Relaxed surfaces of SnPtO4 (P21/c)

Miller indices refer to the conventional cell with roughly a = 5.6 Å, b = 4.6 Å, c = 5.6 Å, beta = 111.1°. A slab's termination, or an adsorbate's site, needn't be the most stable one. Unless it was free, the lattice is the bulk crystal's, which may come from another functional.

A (11-1) slab (32 O, 8 Pt and 8 Sn atoms), relaxed in r2SCAN+rVV10:
48
Lattice="6.393 0 0 3.1695 6.5362 0 0 0 26.631" pbc="T T F"
O 7.868 6.205 7.152
O 4.86 6.366 7.154
O 3.239 1.953 8.118
O 6.383 2.067 8.078
Sn 3.17 6.489 8.22
Pt 6.373 6.493 8.408
Sn 1.595 3.217 8.499
Pt 4.782 3.221 8.468
O 3.199 4.414 8.492
O 6.344 4.5 8.64
O 4.845 0.11 9.617
O 1.579 0.229 9.66
O 4.758 3.012 10.441
O 1.607 3.187 10.5
O 3.212 5.244 11.49
O 6.343 5.292 11.599
Pt 4.759 6.53 11.641
Sn 7.974 6.533 11.61
Pt 3.194 3.254 11.707
O 6.426 1.23 11.761
Sn 6.403 3.264 11.77
O 3.157 1.255 11.88
O 4.763 3.301 12.948
O 8.047 3.462 12.989
O 4.739 6.291 13.642
O 8.023 6.452 13.683
O 6.459 1.962 14.751
O 3.191 1.987 14.87
Pt 3.199 6.5 14.924
Sn 6.383 6.49 14.861
Pt 1.634 3.224 14.99
Sn 4.812 3.22 15.021
O 6.443 4.462 15.032
O 3.181 4.509 15.141
O 1.617 0.03 16.131
O 4.859 0.205 16.19
O 1.645 2.988 16.971
O 4.772 3.107 17.014
O 6.442 5.253 17.991
Sn 1.628 0 18.132
O 3.194 5.339 18.139
Pt 6.413 3.26 18.223
Pt 8.004 6.532 18.163
Sn 3.223 3.265 18.411
O 6.378 1.264 18.513
O 3.233 1.15 18.553
O 7.926 3.388 19.477
O 4.918 3.548 19.479

A (11-1) slab (48 O, 12 Pt and 12 Sn atoms), relaxed in r2SCAN+rVV10 with the first 24 atoms held:
72
Lattice="6.393 0 0 3.1695 6.5362 0 0 0 33.167" pbc="T T F"
O 4.759 6.364 13.676
O 8.015 6.508 13.72
O 6.442 1.961 14.804
O 3.186 2.005 14.949
Pt 1.612 3.234 14.95
Sn 4.808 3.234 14.95
Pt 3.196 6.502 14.95
Sn 6.393 6.502 14.95
O 6.43 4.463 14.95
O 3.174 4.507 15.095
O 4.857 0.104 16.223
O 4.771 6.496 16.179
O 1.59 3.079 16.944
O 4.845 3.223 16.988
O 6.442 5.212 18.073
O 3.261 1.178 18.218
Sn 3.223 3.217 18.218
Pt 6.42 3.217 18.218
O 3.186 5.256 18.217
Sn 4.808 6.485 18.218
Pt 8.005 6.485 18.218
O 6.398 1.222 18.363
O 1.602 3.211 19.447
O 4.857 3.355 19.491
O 7.865 6.204 7.17
O 4.854 6.375 7.17
O 3.234 1.955 8.117
O 6.379 2.073 8.066
Sn 3.166 6.496 8.243
Pt 6.368 6.497 8.423
Sn 1.591 3.228 8.476
Pt 4.777 3.226 8.452
O 3.197 4.418 8.478
O 6.337 4.504 8.647
O 4.841 0.108 9.641
O 1.573 0.222 9.676
O 4.75 3.029 10.42
O 1.607 3.201 10.478
O 3.21 5.253 11.522
Sn 4.807 0.004 11.647
O 6.344 5.299 11.624
Pt 1.592 0.004 11.662
Pt 3.189 3.256 11.687
Sn 6.4 3.274 11.728
O 6.427 1.244 11.767
O 3.158 1.265 11.862
O 4.761 3.287 12.911
O 8.041 3.436 12.968
O 7.969 6.283 20.199
O 4.856 6.432 20.256
O 3.289 1.918 21.305
O 6.413 1.939 21.4
Sn 3.216 6.445 21.439
Sn 1.64 3.179 21.52
Pt 4.855 3.179 21.505
O 3.273 4.42 21.543
Pt 6.427 6.463 21.48
O 6.406 4.466 21.645
O 1.697 0.154 22.747
O 8.01 6.519 22.689
O 4.874 2.961 23.491
O 1.606 3.075 23.526
O 3.279 5.215 24.52
Pt 3.248 3.223 24.744
O 6.419 5.301 24.689
Pt 4.839 6.493 24.715
Sn 8.025 6.491 24.691
Sn 6.45 3.223 24.924
O 3.213 1.228 25.05
O 6.461 1.11 25.101
O 4.762 3.344 25.997
O 1.751 3.515 25.997
